Relaxed surfaces of FeCrPO5 (C2/c)

Miller indices refer to the conventional cell with roughly a = 7.5 Å, b = 7.5 Å, c = 7.3 Å, beta = 121.0°. A slab's termination, or an adsorbate's site, needn't be the most stable one. Unless it was free, the lattice is the bulk crystal's, which may come from another functional.

A (001) slab with OH added as an adsorbate (Cr8Fe8HO41P8, net moment 1 μB), relaxed in r2SCAN+U with the first 20 atoms held:
66
Lattice="5.3644 0 0 -0.0217 10.7288 0 0 0 26.5106" pbc="T T F"
O 4.155 4.053 6.322
O 4.047 9.521 6.28
Cr 5.267 2.628 6.352
O 4.087 6.5 6.412
O 4.112 1.24 6.485
Fe 2.919 8.001 6.556
P 4.038 5.269 7.282
P 4.061 10.643 7.288
O 1.247 2.738 7.444
O 1.343 8.118 7.52
O 2.688 5.229 8.03
O 2.762 10.649 8.133
O 5.315 10.643 8.193
O 5.231 5.221 8.269
Cr 1.373 4.057 8.948
Fe 1.294 6.724 8.936
Cr 1.353 9.407 8.938
Fe 1.426 1.328 8.98
O 2.842 2.825 9.519
O 2.735 8.183 9.672
O 5.318 8.21 9.743
O 0.044 2.789 9.771
O 1.471 5.321 10.441
P 4.043 2.763 10.477
P 4.001 8.143 10.521
O 1.436 10.718 10.491
O 3.983 1.411 11.202
O 4.009 6.773 11.219
O 3.982 3.976 11.411
O 3.964 9.345 11.482
Fe 0.055 0.081 12.024
Cr 2.732 0.069 12.023
Fe 0.067 5.426 11.999
Cr 2.754 5.439 12.003
O 1.491 6.892 12.543
O 1.512 1.532 12.622
O 1.51 4.098 12.825
O 1.447 9.464 12.805
O 4.027 5.516 13.534
P 1.454 8.094 13.505
O 4.016 0.185 13.58
P 1.46 2.748 13.553
O 0.097 2.72 14.263
O 0.144 8.027 14.295
O 2.727 8.054 14.344
O 2.672 2.691 14.502
Cr 4.132 1.44 15.069
Fe 4.081 4.179 15.059
Cr 4.095 6.828 15.086
Fe 4.157 9.507 15.099
O 0.254 0.263 15.738
O 0.135 5.589 15.827
O 2.692 5.569 15.869
O 2.797 0.283 15.976
O 4.075 8.109 16.513
O 4.316 2.745 16.587
P 1.446 0.27 16.727
P 1.397 5.559 16.722
O 1.386 4.186 17.447
Fe 2.486 8.234 17.474
O 1.346 1.54 17.607
O 1.386 9.794 17.638
Cr 0.164 2.902 17.783
O 1.419 6.66 17.75
O 4.918 2.748 19.421
H 5.34 2.051 19.939

A (001) slab with O added as an adsorbate (Cr8Fe8O41P8, net moment 2 μB), relaxed in r2SCAN+U with the first 20 atoms held:
65
Lattice="5.3644 0 0 -0.0217 10.7288 0 0 0 26.5106" pbc="T T F"
O 4.155 4.053 6.322
O 4.047 9.521 6.28
Cr 5.267 2.628 6.352
O 4.087 6.5 6.412
O 4.112 1.24 6.485
Fe 2.919 8.001 6.556
P 4.038 5.269 7.282
P 4.061 10.643 7.288
O 1.247 2.738 7.444
O 1.343 8.118 7.52
O 2.688 5.229 8.03
O 2.762 10.649 8.133
O 5.315 10.643 8.193
O 5.231 5.221 8.269
Cr 1.373 4.057 8.948
Fe 1.294 6.724 8.936
Cr 1.353 9.407 8.938
Fe 1.426 1.328 8.98
O 2.842 2.825 9.519
O 2.735 8.183 9.672
O 5.318 8.21 9.743
O 0.044 2.788 9.771
O 1.471 5.321 10.441
P 4.043 2.762 10.477
P 4.001 8.143 10.52
O 1.438 10.718 10.492
O 3.984 1.41 11.202
O 4.009 6.772 11.217
O 3.983 3.975 11.411
O 3.964 9.344 11.483
Fe 0.056 0.078 12.025
Cr 2.732 0.067 12.023
Fe 0.069 5.427 11.997
Cr 2.754 5.439 12.002
O 1.492 6.891 12.545
O 1.513 1.529 12.625
O 1.513 4.094 12.826
O 1.446 9.464 12.806
O 4.03 5.518 13.525
P 1.455 8.093 13.508
O 4.022 0.185 13.582
P 1.467 2.746 13.556
O 0.108 2.718 14.277
O 0.145 8.026 14.299
O 2.73 8.055 14.341
O 2.686 2.688 14.496
Fe 4.083 4.177 15.039
Cr 4.14 1.431 15.062
Cr 4.092 6.822 15.092
Fe 4.156 9.498 15.113
O 0.257 0.254 15.739
O 0.13 5.576 15.814
O 2.688 5.552 15.851
O 2.802 0.274 15.961
O 4.063 8.099 16.52
O 4.326 2.724 16.63
P 1.456 0.252 16.724
P 1.394 5.517 16.708
O 1.391 4.117 17.369
Fe 2.478 8.178 17.502
O 1.374 1.533 17.588
O 1.399 9.766 17.615
Cr 0.165 2.859 17.811
O 1.417 6.597 17.757
O 5.093 2.933 19.3

A (001) slab with O added as an adsorbate (Cr8Fe8O41P8, net moment 2 μB), relaxed in r2SCAN+U with the first 20 atoms held:
65
Lattice="5.3644 0 0 -0.0217 10.7288 0 0 0 26.5106" pbc="T T F"
O 4.155 4.053 6.322
O 4.047 9.521 6.28
Cr 5.267 2.628 6.352
O 4.087 6.5 6.412
O 4.112 1.24 6.485
Fe 2.919 8.001 6.556
P 4.038 5.269 7.282
P 4.061 10.643 7.288
O 1.247 2.738 7.444
O 1.343 8.118 7.52
O 2.688 5.229 8.03
O 2.762 10.649 8.133
O 5.315 10.643 8.193
O 5.231 5.221 8.269
Cr 1.373 4.057 8.948
Fe 1.294 6.724 8.936
Cr 1.353 9.407 8.938
Fe 1.426 1.328 8.98
O 2.842 2.825 9.519
O 2.735 8.183 9.672
O 5.318 8.213 9.743
O 0.044 2.786 9.771
O 1.473 5.322 10.44
P 4.043 2.762 10.477
P 4.001 8.145 10.52
O 1.437 10.717 10.492
O 3.982 1.412 11.208
O 4.01 6.774 11.216
O 3.984 3.978 11.407
O 3.962 9.346 11.484
Fe 0.049 0.079 12.032
Cr 2.727 0.067 12.024
Fe 0.073 5.429 11.991
Cr 2.757 5.441 12.002
O 1.507 1.528 12.616
O 1.493 6.892 12.551
O 1.515 4.094 12.822
O 1.439 9.465 12.805
P 1.462 2.744 13.548
O 4.042 5.521 13.515
P 1.46 8.096 13.51
O 4.008 0.183 13.598
O 0.099 2.716 14.26
O 0.16 8.029 14.317
O 2.747 8.067 14.327
O 2.677 2.681 14.491
Fe 4.078 4.169 15.028
Cr 4.137 1.438 15.068
Cr 4.097 6.821 15.077
Fe 4.153 9.503 15.136
O 0.267 0.265 15.726
O 0.116 5.565 15.819
O 2.674 5.556 15.794
O 2.807 0.305 16.015
O 4.051 8.082 16.52
O 4.33 2.773 16.621
P 1.443 0.223 16.74
P 1.401 5.471 16.675
O 1.441 4.027 17.246
Fe 2.46 8.109 17.497
O 1.377 9.688 17.558
O 1.275 1.425 17.704
Cr 0.175 2.862 17.806
O 1.443 6.495 17.78
O 5.107 3.266 19.242

A (001) slab with O added as an adsorbate (Cr8Fe8O41P8, net moment 2 μB), relaxed in r2SCAN+U with the first 20 atoms held:
65
Lattice="5.3644 0 0 -0.0217 10.7288 0 0 0 26.5106" pbc="T T F"
O 4.155 4.053 6.322
O 4.047 9.521 6.28
Cr 5.267 2.628 6.352
O 4.087 6.5 6.412
O 4.112 1.24 6.485
Fe 2.919 8.001 6.556
P 4.038 5.269 7.282
P 4.061 10.643 7.288
O 1.247 2.738 7.444
O 1.343 8.118 7.52
O 2.688 5.229 8.03
O 2.762 10.649 8.133
O 5.315 10.643 8.193
O 5.231 5.221 8.269
Cr 1.373 4.057 8.948
Fe 1.294 6.724 8.936
Cr 1.353 9.407 8.938
Fe 1.426 1.328 8.98
O 2.842 2.825 9.519
O 2.735 8.183 9.672
O 5.317 8.202 9.745
O 0.045 2.792 9.772
O 1.477 5.331 10.439
P 4.043 2.77 10.476
P 4 8.15 10.524
O 1.433 10.725 10.49
O 3.981 1.429 11.216
O 4.005 6.792 11.253
O 3.982 3.998 11.392
O 3.966 9.362 11.467
Fe 0.053 0.088 12.031
Cr 2.734 0.073 12.028
Fe 0.058 5.433 12
Cr 2.744 5.439 12.001
O 1.511 1.528 12.64
O 1.481 6.88 12.563
O 1.496 4.1 12.779
O 1.446 9.456 12.781
P 1.457 2.767 13.536
P 1.444 8.101 13.504
O 4.013 0.18 13.572
O 4.021 5.458 13.564
O 0.094 2.754 14.246
O 0.127 8.046 14.282
O 2.714 8.071 14.345
O 2.698 2.748 14.455
Cr 4.133 1.438 15.088
Fe 4.065 4.173 15.112
Cr 4.085 6.858 15.082
Fe 4.144 9.524 15.118
O 0.24 0.256 15.718
O 0.112 5.548 15.75
O 2.681 5.531 15.807
O 2.781 0.281 15.947
O 4.282 2.849 16.475
O 4.071 8.097 16.511
P 1.434 0.277 16.732
P 1.376 5.505 16.692
O 1.353 4.174 17.41
Fe 2.483 8.229 17.494
O 1.33 1.528 17.585
O 1.381 6.672 17.636
O 1.37 9.766 17.592
Cr 0.081 2.878 17.896
O 4.745 2.968 19.283

A (001) slab with O2H added as an adsorbate (Cr8Fe8HO42P8, net moment 1 μB), relaxed in r2SCAN+U with the first 20 atoms held:
67
Lattice="5.3644 0 0 -0.0217 10.7288 0 0 0 26.5106" pbc="T T F"
O 4.155 4.053 6.322
O 4.047 9.521 6.28
Cr 5.267 2.628 6.352
O 4.087 6.5 6.412
O 4.112 1.24 6.485
Fe 2.919 8.001 6.556
P 4.038 5.269 7.282
P 4.061 10.643 7.288
O 1.247 2.738 7.444
O 1.343 8.118 7.52
O 2.688 5.229 8.03
O 2.762 10.649 8.133
O 5.315 10.643 8.193
O 5.231 5.221 8.269
Cr 1.373 4.057 8.948
Fe 1.294 6.724 8.936
Cr 1.353 9.407 8.938
Fe 1.426 1.328 8.98
O 2.842 2.825 9.519
O 2.735 8.183 9.672
O 5.317 8.211 9.743
O 0.044 2.789 9.771
O 1.47 5.321 10.44
P 4.043 2.763 10.477
P 4.001 8.144 10.521
O 1.436 10.718 10.491
O 3.984 1.411 11.202
O 4.009 6.773 11.22
O 3.982 3.977 11.41
O 3.964 9.345 11.484
Fe 0.054 0.084 12.028
Cr 2.732 0.069 12.022
Fe 0.065 5.425 12.001
Cr 2.751 5.439 12
O 1.489 6.893 12.539
O 1.519 1.532 12.617
O 1.513 4.097 12.822
O 1.445 9.465 12.804
P 1.457 2.747 13.55
O 4.017 5.517 13.532
P 1.438 8.093 13.501
O 4.007 0.188 13.588
O 0.081 2.718 14.232
O 0.112 8.029 14.263
O 2.693 8.05 14.366
O 2.654 2.689 14.517
Cr 4.135 1.454 15.075
Fe 4.077 4.176 15.055
Cr 4.084 6.826 15.08
Fe 4.145 9.511 15.092
O 0.263 0.271 15.724
O 0.135 5.6 15.801
O 2.688 5.562 15.888
O 2.803 0.304 16.012
O 4.086 8.115 16.503
O 4.372 2.768 16.574
P 1.437 0.248 16.728
P 1.379 5.567 16.716
O 1.343 4.21 17.47
Fe 2.5 8.214 17.463
O 1.369 9.753 17.611
O 1.3 1.476 17.675
O 1.393 6.674 17.739
Cr 0.183 2.882 17.836
O 4.698 2.853 19.396
O 0.619 2.956 20.05
H 0.8 2.032 20.291

A (001) slab with O2H added as an adsorbate (Cr8Fe8HO42P8, net moment 1 μB), relaxed in r2SCAN+U with the first 20 atoms held:
67
Lattice="5.3644 0 0 -0.0217 10.7288 0 0 0 26.5106" pbc="T T F"
O 4.155 4.053 6.322
O 4.047 9.521 6.28
Cr 5.267 2.628 6.352
O 4.087 6.5 6.412
O 4.112 1.24 6.485
Fe 2.919 8.001 6.556
P 4.038 5.269 7.282
P 4.061 10.643 7.288
O 1.247 2.738 7.444
O 1.343 8.118 7.52
O 2.688 5.229 8.03
O 2.762 10.649 8.133
O 5.315 10.643 8.193
O 5.231 5.221 8.269
Cr 1.373 4.057 8.948
Fe 1.294 6.724 8.936
Cr 1.353 9.407 8.938
Fe 1.426 1.328 8.98
O 2.842 2.825 9.519
O 2.735 8.183 9.672
O 5.318 8.211 9.743
O 0.044 2.789 9.772
O 1.471 5.322 10.44
P 4.043 2.763 10.477
P 4.001 8.144 10.521
O 1.434 10.718 10.491
O 3.983 1.412 11.205
O 4.009 6.774 11.219
O 3.982 3.978 11.409
O 3.964 9.345 11.484
Fe 0.05 0.083 12.032
Cr 2.729 0.069 12.022
Fe 0.068 5.425 11.995
Cr 2.753 5.439 12.001
O 1.489 6.891 12.545
O 1.515 1.53 12.615
O 1.512 4.095 12.823
O 1.442 9.465 12.801
P 1.454 2.744 13.55
O 4.028 5.518 13.526
P 1.443 8.096 13.502
O 3.998 0.184 13.594
O 0.079 2.711 14.232
O 0.125 8.034 14.279
O 2.707 8.058 14.355
O 2.652 2.687 14.515
Fe 4.084 4.171 15.046
Cr 4.124 1.448 15.081
Cr 4.09 6.829 15.071
Fe 4.138 9.511 15.11
O 0.25 0.266 15.728
O 0.134 5.6 15.809
O 2.69 5.573 15.846
O 2.788 0.308 16.031
O 4.072 8.099 16.51
O 4.366 2.766 16.576
P 1.42 0.218 16.742
P 1.396 5.524 16.689
O 1.398 4.121 17.351
Fe 2.484 8.153 17.472
O 1.349 9.684 17.566
O 1.25 1.403 17.735
Cr 0.194 2.86 17.822
O 1.426 6.569 17.784
O 4.744 3.22 19.361
O 0.674 3.238 20.005
H 0.87 4.192 20.037

A (001) slab with O2H added as an adsorbate (Cr8Fe8HO42P8, net moment 1 μB), relaxed in r2SCAN+U with the first 20 atoms held:
67
Lattice="5.3644 0 0 -0.0217 10.7288 0 0 0 26.5106" pbc="T T F"
O 4.155 4.053 6.322
O 4.047 9.521 6.28
Cr 5.267 2.628 6.352
O 4.087 6.5 6.412
O 4.112 1.24 6.485
Fe 2.919 8.001 6.556
P 4.038 5.269 7.282
P 4.061 10.643 7.288
O 1.247 2.738 7.444
O 1.343 8.118 7.52
O 2.688 5.229 8.03
O 2.762 10.649 8.133
O 5.315 10.643 8.193
O 5.231 5.221 8.269
Cr 1.373 4.057 8.948
Fe 1.294 6.724 8.936
Cr 1.353 9.407 8.938
Fe 1.426 1.328 8.98
O 2.842 2.825 9.519
O 2.735 8.183 9.672
O 5.318 8.209 9.741
O 0.044 2.79 9.773
O 1.474 5.325 10.441
P 4.043 2.763 10.478
P 4.001 8.144 10.519
O 1.434 10.713 10.49
O 3.982 1.412 11.204
O 4.01 6.774 11.219
O 3.982 3.979 11.411
O 3.964 9.344 11.481
Fe 0.053 0.078 12.026
Cr 2.73 0.065 12.021
Fe 0.066 5.432 11.998
Cr 2.754 5.443 12.003
O 1.512 1.532 12.603
O 1.49 6.891 12.554
O 1.507 4.101 12.81
O 1.445 9.461 12.813
P 1.453 2.749 13.534
O 4.032 5.529 13.541
P 1.459 8.093 13.517
O 4.005 0.173 13.58
O 0.082 2.719 14.225
O 0.158 8.024 14.323
O 2.74 8.054 14.345
O 2.659 2.696 14.486
Fe 4.077 4.183 15.033
Cr 4.124 1.444 15.055
Cr 4.1 6.834 15.112
Fe 4.152 9.516 15.112
O 0.24 0.278 15.732
O 0.133 5.577 15.887
O 2.693 5.577 15.888
O 2.778 0.327 15.998
O 4.315 2.766 16.527
O 4.062 8.124 16.527
P 1.419 0.325 16.742
P 1.41 5.585 16.756
O 1.439 4.22 17.53
Fe 2.476 8.304 17.492
O 1.272 1.607 17.593
O 1.369 9.855 17.664
Cr 0.089 2.999 17.792
O 1.441 6.703 17.764
H 3.202 3.969 18.495
O 4.095 4.199 18.848
O 4.608 2.941 19.348

A (001) slab with OH added as an adsorbate (Cr8Fe8HO41P8, net moment 1 μB), relaxed in r2SCAN+U with the first 20 atoms held:
66
Lattice="5.3644 0 0 -0.0217 10.7288 0 0 0 26.5106" pbc="T T F"
O 4.155 4.053 6.322
O 4.047 9.521 6.28
Cr 5.267 2.628 6.352
O 4.087 6.5 6.412
O 4.112 1.24 6.485
Fe 2.919 8.001 6.556
P 4.038 5.269 7.282
P 4.061 10.643 7.288
O 1.247 2.738 7.444
O 1.343 8.118 7.52
O 2.688 5.229 8.03
O 2.762 10.649 8.133
O 5.315 10.643 8.193
O 5.231 5.221 8.269
Cr 1.373 4.057 8.948
Fe 1.294 6.724 8.936
Cr 1.353 9.407 8.938
Fe 1.426 1.328 8.98
O 2.842 2.825 9.519
O 2.735 8.183 9.672
O 5.317 8.208 9.741
O 0.044 2.791 9.772
O 1.473 5.322 10.442
P 4.043 2.763 10.477
P 4.001 8.141 10.52
O 1.437 10.714 10.489
O 3.984 1.409 11.198
O 4.009 6.771 11.219
O 3.982 3.975 11.415
O 3.966 9.341 11.483
Fe 0.058 0.078 12.02
Cr 2.736 0.066 12.02
Fe 0.067 5.427 12.001
Cr 2.753 5.441 12.005
O 1.518 1.532 12.607
O 1.485 6.89 12.551
O 1.513 4.097 12.821
O 1.449 9.462 12.811
P 1.47 2.744 13.544
O 4.031 5.526 13.54
P 1.436 8.092 13.512
O 4.021 0.182 13.569
O 0.112 2.716 14.261
O 0.109 8.033 14.278
O 2.69 8.043 14.376
O 2.681 2.683 14.49
Cr 4.146 1.443 15.063
Fe 4.096 4.167 15.053
Cr 4.079 6.82 15.095
Fe 4.139 9.503 15.086
O 0.274 0.244 15.709
O 0.154 5.612 15.829
O 2.709 5.543 15.869
O 2.823 0.278 15.954
O 4.013 8.11 16.521
O 4.29 2.745 16.585
P 1.472 0.168 16.688
P 1.418 5.608 16.72
O 1.428 9.599 17.451
O 1.351 4.306 17.566
O 1.326 1.342 17.698
Cr 0.293 2.835 17.661
O 1.474 6.779 17.666
Fe 2.735 8.226 17.844
O 3.419 8.412 19.513
H 4.377 8.407 19.601

A (001) slab with OH added as an adsorbate (Cr8Fe8HO41P8, net moment 1 μB), relaxed in r2SCAN+U with the first 20 atoms held:
66
Lattice="5.3644 0 0 -0.0217 10.7288 0 0 0 26.5106" pbc="T T F"
O 4.155 4.053 6.322
O 4.047 9.521 6.28
Cr 5.267 2.628 6.352
O 4.087 6.5 6.412
O 4.112 1.24 6.485
Fe 2.919 8.001 6.556
P 4.038 5.269 7.282
P 4.061 10.643 7.288
O 1.247 2.738 7.444
O 1.343 8.118 7.52
O 2.688 5.229 8.03
O 2.762 10.649 8.133
O 5.315 10.643 8.193
O 5.231 5.221 8.269
Cr 1.373 4.057 8.948
Fe 1.294 6.724 8.936
Cr 1.353 9.407 8.938
Fe 1.426 1.328 8.98
O 2.842 2.825 9.519
O 2.735 8.183 9.672
O 5.317 8.208 9.742
O 0.044 2.792 9.772
O 1.472 5.322 10.443
P 4.043 2.764 10.477
P 4.001 8.142 10.52
O 1.437 10.715 10.489
O 3.984 1.411 11.199
O 4.008 6.773 11.222
O 3.981 3.977 11.413
O 3.965 9.342 11.483
Fe 0.058 0.081 12.02
Cr 2.736 0.068 12.021
Fe 0.066 5.427 12.001
Cr 2.752 5.441 12.006
O 1.518 1.534 12.607
O 1.483 6.891 12.552
O 1.513 4.098 12.824
O 1.447 9.464 12.812
P 1.471 2.745 13.547
O 4.028 5.523 13.54
P 1.432 8.094 13.512
O 4.023 0.185 13.569
O 0.115 2.714 14.268
O 0.103 8.034 14.274
O 2.686 8.045 14.378
O 2.683 2.682 14.491
Cr 4.147 1.441 15.068
Fe 4.093 4.169 15.056
Cr 4.074 6.821 15.089
Fe 4.134 9.504 15.083
O 0.269 0.232 15.726
O 0.151 5.621 15.825
O 2.705 5.55 15.874
O 2.82 0.272 15.95
O 4.02 8.11 16.517
O 4.29 2.749 16.588
P 1.475 0.166 16.697
P 1.411 5.626 16.721
O 1.446 9.608 17.479
O 1.338 4.334 17.581
O 1.337 1.353 17.692
Cr 0.303 2.843 17.653
O 1.468 6.807 17.654
Fe 2.758 8.228 17.853
O 3.469 8.37 19.515
H 4.427 8.337 19.586

A (001) slab with O added as an adsorbate (Cr8Fe8O41P8, net moment 2 μB), relaxed in r2SCAN+U with the first 20 atoms held:
65
Lattice="5.3644 0 0 -0.0217 10.7288 0 0 0 26.5106" pbc="T T F"
O 4.155 4.053 6.322
O 4.047 9.521 6.28
Cr 5.267 2.628 6.352
O 4.087 6.5 6.412
O 4.112 1.24 6.485
Fe 2.919 8.001 6.556
P 4.038 5.269 7.282
P 4.061 10.643 7.288
O 1.247 2.738 7.444
O 1.343 8.118 7.52
O 2.688 5.229 8.03
O 2.762 10.649 8.133
O 5.315 10.643 8.193
O 5.231 5.221 8.269
Cr 1.373 4.057 8.948
Fe 1.294 6.724 8.936
Cr 1.353 9.407 8.938
Fe 1.426 1.328 8.98
O 2.842 2.825 9.519
O 2.735 8.183 9.672
O 5.317 8.207 9.741
O 0.044 2.791 9.772
O 1.472 5.322 10.443
P 4.043 2.762 10.477
P 4.001 8.141 10.52
O 1.437 10.714 10.49
O 3.984 1.409 11.198
O 4.008 6.77 11.219
O 3.982 3.975 11.414
O 3.966 9.34 11.483
Fe 0.059 0.078 12.021
Cr 2.736 0.066 12.021
Fe 0.066 5.426 12.001
Cr 2.752 5.44 12.005
O 1.517 1.533 12.608
O 1.486 6.89 12.554
O 1.512 4.097 12.822
O 1.45 9.461 12.814
P 1.468 2.744 13.545
O 4.028 5.526 13.54
P 1.438 8.092 13.515
O 4.024 0.182 13.568
O 0.108 2.715 14.26
O 0.111 8.032 14.283
O 2.693 8.043 14.38
O 2.677 2.682 14.493
Cr 4.146 1.442 15.068
Fe 4.09 4.165 15.056
Cr 4.082 6.815 15.091
Fe 4.141 9.504 15.082
O 0.272 0.237 15.715
O 0.154 5.608 15.815
O 2.707 5.544 15.869
O 2.822 0.268 15.951
O 4.017 8.101 16.518
O 4.289 2.744 16.585
P 1.473 0.169 16.693
P 1.412 5.609 16.716
O 1.433 9.611 17.475
O 1.344 4.313 17.567
O 1.338 1.357 17.685
Cr 0.29 2.837 17.667
O 1.458 6.787 17.651
Fe 2.723 8.221 17.822
O 3.64 8.35 19.436

A (001) slab with O added as an adsorbate (Cr8Fe8O41P8), relaxed in r2SCAN+U with the first 20 atoms held:
65
Lattice="5.3644 0 0 -0.0217 10.7288 0 0 0 26.5106" pbc="T T F"
O 4.155 4.053 6.322
O 4.047 9.521 6.28
Cr 5.267 2.628 6.352
O 4.087 6.5 6.412
O 4.112 1.24 6.485
Fe 2.919 8.001 6.556
P 4.038 5.269 7.282
P 4.061 10.643 7.288
O 1.247 2.738 7.444
O 1.343 8.118 7.52
O 2.688 5.229 8.03
O 2.762 10.649 8.133
O 5.315 10.643 8.193
O 5.231 5.221 8.269
Cr 1.373 4.057 8.948
Fe 1.294 6.724 8.936
Cr 1.353 9.407 8.938
Fe 1.426 1.328 8.98
O 2.842 2.825 9.519
O 2.735 8.183 9.672
O 5.317 8.207 9.742
O 0.044 2.792 9.772
O 1.473 5.323 10.443
P 4.043 2.763 10.477
P 4.001 8.141 10.52
O 1.437 10.714 10.489
O 3.984 1.409 11.197
O 4.008 6.771 11.219
O 3.981 3.976 11.414
O 3.965 9.34 11.483
Fe 0.058 0.079 12.02
Cr 2.736 0.065 12.021
Fe 0.067 5.426 12.001
Cr 2.752 5.442 12.006
O 1.521 1.534 12.605
O 1.481 6.889 12.559
O 1.515 4.098 12.823
O 1.447 9.462 12.814
P 1.476 2.744 13.544
O 4.031 5.527 13.54
P 1.433 8.094 13.517
O 4.024 0.18 13.566
O 0.119 2.713 14.263
O 0.109 8.034 14.289
O 2.693 8.045 14.376
O 2.689 2.681 14.488
Cr 4.154 1.439 15.064
Fe 4.101 4.163 15.057
Cr 4.073 6.814 15.088
Fe 4.135 9.501 15.09
O 0.275 0.225 15.71
O 0.153 5.614 15.818
O 2.826 0.27 15.941
O 2.707 5.537 15.86
O 4.005 8.102 16.53
O 4.302 2.74 16.586
P 1.479 0.152 16.684
P 1.416 5.616 16.712
O 1.451 9.584 17.446
O 1.344 4.324 17.57
O 1.476 6.804 17.634
O 1.338 1.335 17.684
Cr 0.311 2.831 17.658
Fe 2.763 8.217 17.865
O 3.471 8.372 19.476

A (001) slab with O added as an adsorbate (Cr8Fe8O41P8), relaxed in r2SCAN+U with the first 20 atoms held:
65
Lattice="5.3644 0 0 -0.0217 10.7288 0 0 0 26.5106" pbc="T T F"
O 4.155 4.053 6.322
O 4.047 9.521 6.28
Cr 5.267 2.628 6.352
O 4.087 6.5 6.412
O 4.112 1.24 6.485
Fe 2.919 8.001 6.556
P 4.038 5.269 7.282
P 4.061 10.643 7.288
O 1.247 2.738 7.444
O 1.343 8.118 7.52
O 2.688 5.229 8.03
O 2.762 10.649 8.133
O 5.315 10.643 8.193
O 5.231 5.221 8.269
Cr 1.373 4.057 8.948
Fe 1.294 6.724 8.936
Cr 1.353 9.407 8.938
Fe 1.426 1.328 8.98
O 2.842 2.825 9.519
O 2.735 8.183 9.672
O 5.317 8.207 9.741
O 0.044 2.792 9.772
O 1.473 5.325 10.444
P 4.043 2.763 10.478
P 4.001 8.141 10.519
O 1.435 10.712 10.488
O 3.985 1.41 11.198
O 4.008 6.771 11.219
O 3.982 3.977 11.414
O 3.965 9.34 11.482
Fe 0.057 0.078 12.021
Cr 2.735 0.064 12.021
Fe 0.069 5.427 11.998
Cr 2.753 5.442 12.008
O 1.519 1.534 12.602
O 1.485 6.889 12.569
O 1.515 4.099 12.82
O 1.448 9.461 12.815
P 1.47 2.744 13.54
O 4.035 5.527 13.538
P 1.435 8.097 13.523
O 4.019 0.175 13.564
O 0.106 2.716 14.249
O 0.11 8.039 14.296
O 2.695 8.052 14.386
O 2.675 2.681 14.493
Cr 4.143 1.438 15.055
Fe 4.104 4.16 15.055
Cr 4.072 6.809 15.086
Fe 4.143 9.5 15.115
O 0.274 0.239 15.683
O 2.706 5.526 15.85
O 0.156 5.617 15.827
O 2.823 0.257 15.933
O 4.026 8.09 16.536
O 4.303 2.737 16.58
P 1.469 0.143 16.669
P 1.423 5.606 16.715
O 1.405 9.558 17.393
O 1.344 4.313 17.57
O 1.515 6.788 17.644
O 1.336 1.318 17.677
Cr 0.311 2.815 17.654
Fe 2.756 8.241 17.827
O 3.594 8.807 19.119

A (001) slab with O2H added as an adsorbate (Cr8Fe8HO42P8, net moment 1 μB), relaxed in r2SCAN+U with the first 20 atoms held:
67
Lattice="5.3644 0 0 -0.0217 10.7288 0 0 0 26.5106" pbc="T T F"
O 4.155 4.053 6.322
O 4.047 9.521 6.28
Cr 5.267 2.628 6.352
O 4.087 6.5 6.412
O 4.112 1.24 6.485
Fe 2.919 8.001 6.556
P 4.038 5.269 7.282
P 4.061 10.643 7.288
O 1.247 2.738 7.444
O 1.343 8.118 7.52
O 2.688 5.229 8.03
O 2.762 10.649 8.133
O 5.315 10.643 8.193
O 5.231 5.221 8.269
Cr 1.373 4.057 8.948
Fe 1.294 6.724 8.936
Cr 1.353 9.407 8.938
Fe 1.426 1.328 8.98
O 2.842 2.825 9.519
O 2.735 8.183 9.672
O 5.318 8.208 9.744
O 0.044 2.79 9.771
O 1.472 5.321 10.442
P 4.043 2.763 10.477
P 4.001 8.142 10.521
O 1.437 10.717 10.49
O 3.984 1.411 11.2
O 4.008 6.772 11.22
O 3.982 3.976 11.413
O 3.965 9.343 11.483
Fe 0.057 0.08 12.024
Cr 2.735 0.069 12.022
Fe 0.067 5.426 12
Cr 2.752 5.439 12.004
O 1.488 6.892 12.544
O 1.515 1.532 12.615
O 1.512 4.096 12.825
O 1.451 9.463 12.807
O 4.027 5.519 13.536
P 1.429 8.093 13.506
O 4.02 0.189 13.577
P 1.467 2.745 13.551
O 0.09 8.035 14.249
O 0.107 2.716 14.266
O 2.669 8.041 14.392
O 2.674 2.685 14.502
Cr 4.141 1.446 15.079
Fe 4.095 4.173 15.057
Cr 4.077 6.821 15.081
Fe 4.134 9.506 15.077
O 0.263 0.242 15.736
O 0.169 5.636 15.813
O 2.719 5.548 15.886
O 2.811 0.271 15.968
O 4.054 8.109 16.498
O 4.291 2.761 16.592
P 1.465 0.191 16.712
P 1.42 5.651 16.722
O 1.416 9.642 17.523
O 1.325 4.376 17.606
O 1.488 6.852 17.63
O 1.332 1.39 17.692
Cr 0.295 2.879 17.667
Fe 2.782 8.277 17.83
H 5.056 9.271 18.735
O 4.167 9.556 19.019
O 3.582 8.313 19.519
